Relaxed structures from a DFT study of these cases:
- Al on Ga's site with added H near the interface of amorphous Al2O3 on amorphous InGa3Zn2O8
- Al on Ga's site near the interface of amorphous Al2O3 on amorphous InGa3Zn2O8

They can include metastable forms and reference structures, such as a clean host or a free molecule. Learned potentials proposed many of the starting structures, and made any amorphous part.

A periodic cell (Al53Ga29In10O158Zn20, charge +2), relaxed in r2SCAN:
270
Lattice="11 0 0 0 11 0 0 0 25.3497" pbc="T T T"
Ga 8.359 3.871 0.212
O 7.871 9.372 0.233
O 0.284 9.895 0.288
In 2.505 3.886 0.426
Zn 7.574 0.329 0.722
Zn 3.595 0.669 0.692
O 5.585 7.156 0.676
Ga 9.587 9.082 0.942
Ga 5.53 5.203 0.969
Ga 3.415 7.313 1.025
O 8.932 5.442 1.145
O 5.778 3.185 1.21
O 3.671 5.443 1.183
O 1.506 7.714 1.216
In 10.973 6.174 1.252
O 8.991 2.808 1.6
O 2.976 2.283 1.682
Zn 10.938 2.861 1.696
O 3.293 10.095 1.745
O 0.363 0.978 1.768
Zn 1.439 9.705 1.912
O 8.989 10.548 2.143
O 6.27 0.339 2.179
O 0.766 4.464 2.346
O 9.861 7.779 2.341
Ga 6.032 2.082 2.621
O 5.998 5.504 2.801
Zn 8.293 6.393 2.753
O 3.937 7.802 2.791
O 7.24 7.993 3.043
Ga 10.293 0.372 3.17
Zn 8.695 3.659 3.263
Ga 5.621 7.274 3.354
Ga 2.808 2.003 3.462
Ga 3.856 9.866 3.465
In 7.291 10.002 3.464
O 0.38 9.822 3.616
O 7.282 2.443 3.933
O 4.638 2.524 3.864
Zn 4.756 4.549 3.882
O 0.95 6.712 3.899
Ga 10.706 8.065 3.972
O 2.858 0.341 4.149
Ga 1.26 4.817 4.097
O 10.012 1.852 4.29
O 8.719 5.232 4.285
Zn 2.784 7.145 4.321
O 5.428 9.753 4.404
O 1.763 2.969 4.588
O 3.132 5.231 4.731
O 8.656 10.669 4.931
O 2.974 8.905 5.053
Zn 1.608 10.326 5.147
Ga 8.303 1.514 5.208
O 5.217 7.225 5.194
Ga 5.465 2.43 5.57
O 5.881 4.243 5.609
O 10.052 7.996 5.66
Zn 10.697 2.902 5.873
O 0.515 4.703 5.851
Ga 4.643 8.858 5.995
O 6.649 1.142 6.12
In 7.797 4.952 6.172
Zn 4.772 5.836 6.367
O 8.745 2.874 6.488
In 2.43 3.849 6.557
Zn 10.748 6.329 6.621
O 4.029 2.423 6.747
In 9.117 9.564 6.697
O 0.585 10.291 6.725
O 4.551 10.444 7.019
O 7.089 9.144 7.23
Ga 6.335 10.807 7.409
O 0.942 2.473 7.458
O 9.15 5.755 7.461
O 1.33 7.046 7.521
O 6.29 5.995 7.606
O 3.663 5.095 7.746
Zn 1.495 0.612 7.773
O 4.232 8.038 7.792
Ga 0.858 8.752 7.814
O 8.83 0.261 8.055
Ga 4.434 1.893 8.455
In 8.031 2.228 8.469
O 10.107 8.89 8.501
O 6.124 1.167 8.712
Zn 2.923 6.734 8.695
Ga 3.865 9.776 8.696
In 6.189 7.802 8.798
O 3.131 0.714 8.9
Ga 5.415 4.822 8.94
O 7.124 4.038 9.033
O 2.046 9.464 8.977
Ga 0.366 2.758 9.243
Zn 8.801 5.169 9.266
O 9.634 3.244 9.509
O 5.503 9.686 9.647
O 0.247 0.876 9.704
O 4.506 3.278 9.656
O 1.652 3.966 9.801
Ga 9.586 10.918 9.755
O 7.829 7.18 9.935
Ga 9.518 7.899 9.941
O 4.887 6.282 9.969
O 10.238 6.262 10.238
Zn 1.904 0.048 10.382
O 8.21 1.005 10.539
Zn 6.298 0.238 10.579
O 2.39 6.905 10.727
Ga 3.107 3.354 10.835
O 9.748 9.473 10.992
In 0.85 5.438 11.156
O 3.021 9.845 11.352
O 2.445 1.778 11.534
In 9.125 2.589 11.641
Zn 7.652 6.289 11.738
Al 4.252 6.435 11.667
O 10.98 3.551 11.94
O 5.308 1.074 12.031
O 3.56 4.729 12.001
Ga 2.216 8.361 11.965
O 8.204 4.486 12.121
O 5.895 6.948 12.318
Zn 3.682 0.216 12.547
O 10.285 1.11 12.818
Ga 1.068 1.57 12.808
Ga 9.787 9.075 12.836
O 8.406 7.831 12.913
O 3.474 7.458 13.004
O 0.603 8.322 12.964
O 0.667 5.643 13.263
Ga 6.173 1.899 13.386
O 1.953 0.08 13.499
Ga 6.635 8.248 13.466
O 8.023 2.14 13.598
O 5.987 3.709 13.651
Al 0.054 4.063 13.655
Zn 4.119 4.202 13.741
O 6.524 10.048 13.731
Al 7.825 4.103 13.818
O 1.279 2.87 14.064
Al 0.718 7.058 14.257
O 9.704 10.023 14.404
Ga 9.444 0.954 14.567
O 9.554 4.054 14.577
O 7.498 5.617 14.773
Al 3.738 7.506 14.822
O 4.205 5.716 15.033
O 5.513 1.377 15.088
O 5.771 7.623 15.066
O 3.365 9.316 15.077
Al 2.004 10.487 15.133
O 2.086 6.802 15.285
O 10.333 7.29 15.283
Al 6.476 10.856 15.272
O 3.3 3.44 15.482
Al 5.884 5.798 15.615
Al 8.78 6.501 15.708
Al 1.471 2.518 15.834
O 8.073 0.379 15.878
O 10.555 1.909 15.878
Al 2.567 5.135 15.882
Al 9.962 9.003 15.905
O 2.316 0.961 16.035
O 0.684 9.667 16.038
Al 4.807 2.711 16.143
O 0.869 4.285 16.14
O 8.295 8.225 16.087
Al 9.882 3.586 16.379
O 5.853 4.131 16.463
O 5.765 9.826 16.491
Al 6.615 8.233 16.708
Al 4.096 9.39 16.703
O 8.164 2.879 16.929
O 9.045 5.199 16.922
O 4.11 7.679 16.998
O 6.731 6.389 17.162
Al 7.375 4.419 17.343
Al 8.054 1.217 17.45
O 4.386 1.956 17.644
O 2.707 5.323 17.627
O 2.955 10.206 17.654
O 1.618 2.526 17.805
Al 1.192 9.629 17.771
Al 2.763 1.036 17.914
Al 2.957 6.999 18.137
O 10.268 9.11 18.127
O 10.378 3.468 18.22
Al 1.253 4.34 18.214
O 1.484 7.963 18.24
O 6.624 0.634 18.318
O 6.923 8.56 18.442
O 9.436 0.81 18.486
O 0.969 0.198 18.609
Al 0.003 1.806 18.561
O 0.201 5.74 18.607
Al 7.324 6.852 18.905
Al 10.826 7.451 18.932
Al 9.538 5.047 18.959
O 7.587 4.787 19.069
O 9.076 6.87 19.097
Al 5.222 1.581 19.191
Al 6.472 10.091 19.349
Al 9.538 10.244 19.353
O 3.492 0.955 19.663
O 4.84 9.355 19.702
O 3.562 6.823 19.773
O 1.947 4.249 20.022
O 6.04 2.927 20.128
O 6.058 6.461 20.093
O 8.033 10.052 20.239
O 0.536 1.885 20.281
Al 1.067 0.14 20.49
Al 6.236 4.712 20.509
O 5.799 0.475 20.613
O 2.217 9.747 20.612
O 9.844 4.697 20.689
O 0.263 7.488 20.677
Al 4.974 7.814 20.651
Al 3.891 10.516 20.682
Al 3.018 5.478 20.751
O 10.524 10.295 20.788
Al 1.399 3.042 21.22
O 4.44 4.619 21.384
Al 6.64 1.828 21.477
Al 0.11 5.789 21.55
Al 1.827 8.175 21.551
O 6.329 8.56 21.667
O 1.875 6.272 21.854
O 3.679 8.168 21.918
Al 7.698 9.575 21.916
O 8.323 2.335 21.968
O 7.259 4.877 22.029
Al 8.922 4.172 22.14
O 2.766 2.444 22.242
O 1.096 0.379 22.29
O 0.532 4.013 22.388
O 4.008 10.929 22.495
Al 10.71 10.174 22.614
Al 4.201 3.398 22.659
O 9.182 9.054 22.738
O 5.694 2.461 22.844
O 9.871 6.04 22.785
O 7.186 0.096 22.862
O 0.899 8.81 23.048
Al 2.566 0.824 23.053
O 5.084 6.392 23.426
Al 8.523 1.355 23.467
Al 6.668 5.759 23.454
Al 4.288 7.92 23.524
Al 5.461 10.816 23.546
Al 9.328 7.473 23.57
O 10.024 0.476 23.887
O 9.324 3.752 23.924
Al 0.09 3.974 24.064
O 7.655 7.109 24.055
O 5.469 9.145 24.154
O 4.096 3.505 24.421
O 2.158 0.557 24.71
O 2.954 8.005 24.662
Al 5.748 2.606 24.768
O 6.686 4.566 24.823
Al 1.126 8.385 24.803
O 5.165 0.876 24.915
O 7.58 1.924 24.87
O 0.967 5.172 25.001
O 10.339 7.699 25.013
O 0.561 2.602 25.084
Al 6.663 8.197 25.085
Al 0.447 0.753 25.241

A periodic cell (Al53Ga29In10O158Zn20), relaxed in HSE06:
270
Lattice="11 0 0 0 11 0 0 0 25.3497" pbc="T T T"
Ga 8.365 3.942 0.22
O 7.856 9.363 0.22
O 0.269 9.899 0.273
In 2.527 3.896 0.401
Zn 7.52 0.305 0.702
Zn 3.579 0.679 0.67
O 5.601 7.192 0.699
Ga 9.573 9.084 0.921
Ga 5.535 5.243 0.951
Ga 3.438 7.334 0.983
O 3.678 5.465 1.117
O 8.937 5.495 1.144
O 5.78 3.187 1.197
In 10.969 6.191 1.232
O 1.507 7.715 1.173
O 8.975 2.862 1.595
Zn 10.925 2.88 1.65
O 0.328 0.992 1.731
O 2.958 2.302 1.672
O 3.27 10.12 1.746
Zn 1.426 9.689 1.886
O 8.965 10.54 2.143
O 6.27 0.359 2.201
O 0.725 4.485 2.341
O 9.863 7.801 2.32
Ga 6.035 2.105 2.619
O 5.973 5.522 2.789
Zn 8.29 6.414 2.767
O 3.921 7.813 2.757
Ga 10.274 0.39 3.13
O 7.235 8.001 3.11
Zn 8.682 3.671 3.278
Ga 5.6 7.296 3.344
Ga 2.815 2.025 3.458
Ga 3.836 9.879 3.458
In 7.274 10.008 3.475
O 0.361 9.846 3.589
O 7.27 2.457 3.941
O 4.64 2.554 3.859
Zn 4.757 4.591 3.914
O 0.924 6.737 3.893
Ga 10.689 8.091 3.959
O 2.861 0.362 4.139
Ga 1.239 4.824 4.077
O 9.987 1.835 4.287
O 8.679 5.239 4.305
Zn 2.779 7.14 4.294
O 5.405 9.734 4.387
O 1.744 2.96 4.576
O 3.078 5.216 4.661
O 2.939 8.918 5.016
O 8.6 10.675 4.958
Zn 1.585 10.344 5.116
Ga 8.284 1.518 5.214
O 5.121 7.205 5.17
Ga 5.458 2.463 5.567
O 5.886 4.268 5.631
O 10.002 8.033 5.63
O 0.496 4.7 5.816
Zn 10.683 2.907 5.875
Ga 4.59 8.838 5.972
O 6.614 1.153 6.104
In 7.791 4.972 6.204
O 8.732 2.852 6.507
In 2.416 3.875 6.518
Zn 4.785 5.856 6.454
Zn 10.721 6.347 6.576
O 4.027 2.455 6.742
In 9.091 9.579 6.714
O 0.57 10.311 6.702
O 4.516 10.429 6.985
O 7.075 9.182 7.246
Ga 6.28 10.822 7.377
O 0.951 2.483 7.461
O 9.162 5.728 7.463
O 1.294 7.083 7.467
O 3.57 5.105 7.744
O 6.285 6.002 7.695
Zn 1.493 0.608 7.778
O 4.2 8.038 7.8
Ga 0.835 8.772 7.788
O 8.868 0.268 8.1
Ga 4.431 1.939 8.452
In 8.044 2.217 8.505
O 10.094 8.856 8.48
O 6.115 1.177 8.692
Zn 2.822 6.696 8.7
Ga 3.848 9.783 8.667
In 6.152 7.828 8.8
O 3.149 0.741 8.886
O 2.023 9.535 8.916
Ga 5.474 4.85 9.015
O 7.138 3.991 9.111
Ga 0.385 2.746 9.238
Zn 8.793 5.12 9.237
O 9.664 3.222 9.544
O 5.465 9.714 9.629
O 0.266 0.882 9.722
O 4.488 3.316 9.654
Ga 9.6 10.953 9.806
O 1.609 3.965 9.879
Ga 9.477 7.923 9.931
O 7.757 7.343 9.997
O 4.879 6.292 10.051
Zn 1.941 0.057 10.377
O 10.044 6.245 10.364
Zn 6.294 0.253 10.561
O 8.219 1.026 10.572
O 2.083 6.905 10.623
Ga 3.099 3.385 10.854
O 9.79 9.484 10.998
In 0.699 5.408 11.203
O 2.987 9.793 11.345
O 2.47 1.774 11.527
In 9.162 2.604 11.691
Zn 7.814 6.305 11.742
Al 4.476 6.354 11.787
Ga 2.214 8.261 11.892
O 3.663 4.711 12.032
O 5.339 1.019 12.077
O 10.979 3.557 12.073
O 8.193 4.453 12.153
O 6.043 6.875 12.433
Zn 3.699 0.144 12.537
O 10.317 1.069 12.821
Ga 1.095 1.539 12.802
Ga 9.861 9.094 12.85
O 3.538 7.421 12.93
O 8.501 7.837 12.959
O 0.644 8.32 12.991
O 0.668 5.649 13.302
Ga 6.213 1.848 13.423
O 1.996 0.062 13.517
Ga 6.745 8.219 13.54
O 8.055 2.096 13.621
O 6.018 3.652 13.714
Al 0.152 4.064 13.838
Zn 4.15 4.143 13.778
Al 7.842 4.089 13.843
O 6.575 10.015 13.788
O 1.38 2.806 14.043
Al 0.725 7.066 14.282
O 9.73 10.018 14.434
Ga 9.468 0.941 14.576
O 9.547 4.026 14.604
O 7.518 5.606 14.806
Al 3.773 7.493 14.779
O 4.231 5.707 15.023
O 5.545 1.348 15.127
O 5.792 7.609 15.099
O 3.413 9.288 15.078
Al 2.053 10.472 15.149
O 2.13 6.814 15.255
O 10.356 7.284 15.333
Al 6.506 10.828 15.32
O 3.338 3.436 15.511
Al 5.901 5.792 15.639
Al 8.795 6.496 15.743
Al 1.52 2.52 15.818
O 8.097 0.371 15.909
O 10.58 1.911 15.875
O 0.865 4.301 15.891
Al 2.569 5.138 15.86
Al 9.988 8.998 15.94
O 2.341 0.961 16.042
O 0.719 9.656 16.031
O 8.306 8.22 16.097
Al 4.842 2.699 16.167
Al 9.873 3.568 16.383
O 5.869 4.13 16.495
O 5.782 9.797 16.524
Al 6.635 8.213 16.747
Al 4.117 9.341 16.726
O 9.059 5.185 16.939
O 8.174 2.875 16.96
O 4.126 7.639 17.03
O 6.76 6.376 17.18
Al 7.393 4.423 17.366
Al 8.061 1.212 17.472
O 2.662 5.309 17.605
O 2.963 10.197 17.619
O 4.407 1.947 17.661
O 1.646 2.574 17.765
Al 1.214 9.627 17.763
Al 2.782 1.028 17.904
O 10.286 9.126 18.102
O 10.428 3.481 18.194
Al 2.95 6.977 18.151
O 1.492 7.964 18.231
O 6.638 0.619 18.333
Al 1.282 4.344 18.329
O 9.47 0.826 18.471
Al 0.033 1.812 18.522
O 6.937 8.536 18.473
O 1.002 0.219 18.573
O 0.219 5.742 18.591
Al 7.347 6.836 18.937
Al 9.564 5.072 18.95
Al 10.849 7.447 18.953
O 7.608 4.788 19.086
O 9.093 6.875 19.08
Al 5.238 1.555 19.208
Al 9.561 10.261 19.334
Al 6.475 10.063 19.391
O 4.815 9.361 19.642
O 3.499 0.934 19.657
O 3.555 6.8 19.778
O 6.059 2.914 20.131
O 1.975 4.254 20.063
O 6.056 6.442 20.093
O 0.578 1.904 20.237
O 8.068 10.093 20.216
Al 1.086 0.158 20.466
Al 6.238 4.702 20.525
O 5.814 0.468 20.622
Al 5.002 7.839 20.628
O 2.198 9.749 20.587
O 9.876 4.709 20.674
O 0.282 7.505 20.672
Al 3.874 10.474 20.669
Al 3.033 5.497 20.819
O 10.541 10.332 20.762
Al 1.397 3.041 21.238
O 4.457 4.598 21.388
Al 6.666 1.822 21.48
Al 0.135 5.836 21.526
Al 1.821 8.156 21.527
O 6.348 8.606 21.583
O 1.89 6.255 21.922
O 3.683 8.208 21.876
Al 7.706 9.583 21.878
O 8.34 2.352 21.976
O 7.274 4.881 22.032
Al 8.961 4.223 22.143
O 2.771 2.45 22.248
O 1.098 0.409 22.263
O 0.501 3.985 22.39
O 4.004 10.94 22.474
Al 10.719 10.183 22.579
Al 4.22 3.383 22.654
O 9.19 9.064 22.707
O 7.197 0.105 22.842
O 5.708 2.448 22.843
O 9.871 6.042 22.76
Al 2.567 0.824 23.034
O 0.906 8.835 23.031
Al 6.652 5.774 23.439
O 5.086 6.407 23.415
Al 8.524 1.362 23.461
Al 9.328 7.482 23.537
Al 4.29 7.922 23.477
Al 5.465 10.817 23.51
O 10.029 0.48 23.863
O 9.321 3.783 23.941
O 7.657 7.119 24.024
Al 0.087 3.971 24.062
O 5.462 9.154 24.127
O 4.107 3.48 24.412
O 2.961 8.03 24.633
O 2.147 0.553 24.686
Al 5.763 2.59 24.767
O 6.692 4.594 24.829
Al 1.126 8.396 24.774
O 5.17 0.861 24.901
O 7.579 1.906 24.864
O 0.966 5.15 25.012
O 10.339 7.71 24.98
Al 6.647 8.195 25.047
O 0.559 2.595 25.062
Al 0.436 0.753 25.214

A periodic cell (Al53Ga29In10O158Zn20, charge -1, net moment 1 μB), relaxed in HSE06:
270
Lattice="11 0 0 0 11 0 0 0 25.3497" pbc="T T T"
Ga 8.371 3.949 0.213
O 7.869 9.36 0.207
O 0.281 9.896 0.262
In 2.521 3.895 0.408
Zn 7.556 0.31 0.702
Zn 3.585 0.678 0.672
O 5.596 7.185 0.669
Ga 5.535 5.234 0.942
Ga 9.584 9.08 0.92
Ga 3.447 7.336 0.974
O 3.681 5.465 1.107
O 8.952 5.503 1.12
O 5.778 3.183 1.185
In 10.986 6.188 1.241
O 1.517 7.716 1.165
O 8.98 2.864 1.578
O 0.335 0.982 1.73
O 2.966 2.298 1.667
Zn 10.928 2.869 1.655
O 3.282 10.108 1.73
Zn 1.433 9.697 1.886
O 8.983 10.543 2.122
O 6.28 0.349 2.177
O 0.757 4.471 2.321
O 9.879 7.801 2.321
Ga 6.045 2.094 2.605
O 3.942 7.813 2.742
O 5.988 5.518 2.769
Zn 8.304 6.408 2.756
Ga 10.282 0.38 3.143
O 7.246 8.005 3.062
Zn 8.711 3.646 3.287
Ga 5.62 7.29 3.328
Ga 3.853 9.871 3.445
Ga 2.828 2.017 3.455
In 7.291 10.01 3.466
O 0.379 9.84 3.593
O 4.655 2.536 3.849
O 7.287 2.437 3.919
Zn 4.784 4.574 3.905
O 0.951 6.729 3.852
Ga 10.713 8.078 3.962
O 2.871 0.349 4.124
Ga 1.267 4.817 4.064
O 10 1.861 4.263
O 8.696 5.239 4.284
Zn 2.804 7.132 4.277
O 5.424 9.737 4.374
O 1.762 2.958 4.568
O 3.105 5.215 4.641
O 8.653 10.673 4.925
O 2.969 8.905 5.008
O 5.161 7.203 5.148
Zn 1.612 10.326 5.124
Ga 8.303 1.514 5.206
Ga 5.47 2.443 5.564
O 5.907 4.248 5.607
O 10.06 8.025 5.647
O 0.526 4.715 5.804
Zn 10.688 2.931 5.879
Ga 4.626 8.835 5.96
O 6.636 1.132 6.085
In 7.82 4.979 6.193
Zn 4.83 5.84 6.419
O 8.738 2.864 6.486
In 2.438 3.871 6.517
Zn 10.768 6.341 6.614
O 4.033 2.425 6.733
In 9.125 9.575 6.706
O 0.642 10.294 6.739
O 4.553 10.421 6.989
O 7.108 9.159 7.239
Ga 6.327 10.81 7.375
O 0.952 2.509 7.461
O 9.196 5.721 7.464
O 1.319 7.066 7.558
O 3.634 5.082 7.728
O 6.331 5.983 7.659
Zn 1.515 0.657 7.754
O 4.249 8.028 7.765
Ga 0.875 8.771 7.846
O 8.859 0.274 8.068
Ga 4.44 1.907 8.444
In 8.047 2.23 8.486
O 10.12 8.91 8.524
O 6.126 1.157 8.69
Zn 2.931 6.702 8.68
Ga 3.885 9.76 8.664
In 6.198 7.797 8.787
O 3.15 0.708 8.884
Ga 5.482 4.824 8.98
O 2.088 9.434 9.012
O 7.15 3.992 9.143
Ga 0.385 2.755 9.248
Zn 8.813 5.154 9.249
O 9.659 3.228 9.535
O 5.491 9.672 9.645
O 0.273 0.873 9.714
O 4.504 3.282 9.653
Ga 9.607 10.922 9.77
O 1.646 3.964 9.861
O 4.885 6.276 9.987
O 7.821 7.224 9.966
Ga 9.517 7.907 9.951
O 10.213 6.269 10.296
Zn 1.937 0.03 10.368
Zn 6.304 0.238 10.563
O 8.227 0.999 10.564
Ga 3.121 3.359 10.848
O 2.389 6.881 10.781
O 9.762 9.469 11.024
In 0.825 5.435 11.181
O 2.992 9.838 11.418
O 2.466 1.78 11.567
In 9.127 2.602 11.648
Zn 7.659 6.285 11.742
Al 4.258 6.428 11.682
O 10.973 3.552 11.981
O 3.604 4.715 12.025
Ga 2.221 8.334 12.002
O 5.339 1.052 12.066
O 8.205 4.476 12.17
O 5.898 6.936 12.349
Zn 3.686 0.218 12.562
Ga 1.084 1.568 12.833
O 10.3 1.124 12.855
Ga 9.791 9.058 12.859
O 3.487 7.446 13.043
O 8.407 7.824 12.957
O 0.607 8.307 13.01
O 0.659 5.633 13.295
Ga 6.196 1.875 13.421
Ga 6.636 8.228 13.493
O 1.973 0.099 13.557
O 8.037 2.124 13.633
O 6.006 3.678 13.717
Al 0.054 4.053 13.687
Zn 4.152 4.208 13.764
O 6.521 10.024 13.781
Al 7.835 4.089 13.851
O 1.287 2.869 14.09
Al 0.717 7.042 14.29
O 9.705 10.015 14.429
Ga 9.451 0.95 14.584
O 9.559 4.045 14.613
O 7.504 5.603 14.81
Al 3.743 7.495 14.858
O 5.523 1.36 15.123
O 4.216 5.709 15.071
O 5.782 7.608 15.104
O 3.376 9.303 15.117
Al 2.026 10.486 15.178
O 2.091 6.781 15.304
O 10.333 7.28 15.317
Al 6.479 10.837 15.311
O 3.316 3.435 15.502
Al 5.893 5.791 15.649
Al 8.775 6.497 15.745
O 8.075 0.373 15.902
O 10.558 1.907 15.903
Al 1.471 2.521 15.856
Al 2.577 5.12 15.905
Al 9.971 8.996 15.926
O 2.317 0.973 16.064
O 0.881 4.281 16.149
O 8.303 8.221 16.117
O 0.688 9.666 16.052
Al 4.816 2.704 16.168
Al 9.881 3.575 16.404
O 5.856 4.126 16.503
O 5.766 9.805 16.523
Al 6.626 8.221 16.741
Al 4.101 9.367 16.75
O 9.043 5.185 16.94
O 8.163 2.871 16.953
O 4.1 7.656 17.019
O 6.746 6.38 17.183
Al 7.384 4.413 17.369
Al 8.05 1.209 17.471
O 2.71 5.312 17.645
O 2.936 10.206 17.644
O 4.392 1.947 17.665
O 1.625 2.534 17.823
Al 1.187 9.624 17.786
Al 2.762 1.034 17.929
O 10.277 9.115 18.131
O 10.384 3.467 18.229
Al 1.246 4.352 18.234
Al 2.944 6.986 18.161
O 1.483 7.961 18.24
O 6.626 0.615 18.331
O 9.449 0.82 18.481
O 6.92 8.538 18.471
O 0.966 0.204 18.608
Al 0.012 1.812 18.561
O 0.195 5.746 18.574
Al 7.333 6.838 18.935
Al 9.552 5.066 18.962
Al 10.833 7.441 18.961
O 7.593 4.783 19.087
O 9.075 6.87 19.097
Al 5.229 1.55 19.209
Al 9.556 10.259 19.348
Al 6.466 10.062 19.399
O 4.803 9.361 19.638
O 3.495 0.93 19.669
O 3.551 6.818 19.788
O 1.941 4.267 20.039
O 6.054 2.909 20.126
O 6.045 6.441 20.091
O 8.06 10.086 20.218
O 0.55 1.893 20.275
Al 1.066 0.15 20.49
Al 6.226 4.699 20.52
O 5.814 0.464 20.62
Al 4.993 7.838 20.63
O 2.18 9.741 20.588
O 9.869 4.707 20.682
O 0.277 7.492 20.678
Al 3.856 10.46 20.675
Al 3.017 5.489 20.793
O 10.521 10.329 20.787
Al 1.393 3.057 21.22
O 4.443 4.589 21.366
Al 6.661 1.819 21.476
Al 0.139 5.823 21.534
Al 1.817 8.147 21.529
O 6.343 8.609 21.573
O 1.899 6.255 21.919
O 3.681 8.232 21.877
Al 7.703 9.58 21.881
O 8.335 2.35 21.969
O 7.266 4.879 22.026
Al 8.951 4.22 22.142
O 2.762 2.452 22.236
O 1.098 0.387 22.283
O 0.512 3.998 22.389
O 4 10.943 22.472
Al 4.211 3.386 22.646
Al 10.712 10.173 22.598
O 9.182 9.056 22.715
O 7.195 0.105 22.836
O 5.702 2.453 22.833
O 9.872 6.037 22.766
Al 2.566 0.831 23.037
O 0.899 8.819 23.031
Al 6.647 5.774 23.432
O 5.081 6.404 23.376
Al 8.524 1.365 23.457
Al 9.329 7.475 23.544
Al 4.294 7.923 23.471
Al 5.463 10.818 23.506
O 10.022 0.477 23.866
O 9.321 3.771 23.929
O 7.654 7.117 24.017
Al 0.088 3.972 24.059
O 5.469 9.154 24.119
O 4.101 3.485 24.403
O 2.966 8.029 24.623
O 2.152 0.563 24.689
Al 5.759 2.59 24.759
O 6.693 4.594 24.818
Al 1.131 8.391 24.774
O 5.16 0.866 24.886
O 7.574 1.904 24.854
O 0.968 5.152 25.003
O 10.343 7.707 24.982
Al 6.654 8.199 25.044
O 0.555 2.594 25.057
Al 0.441 0.752 25.216
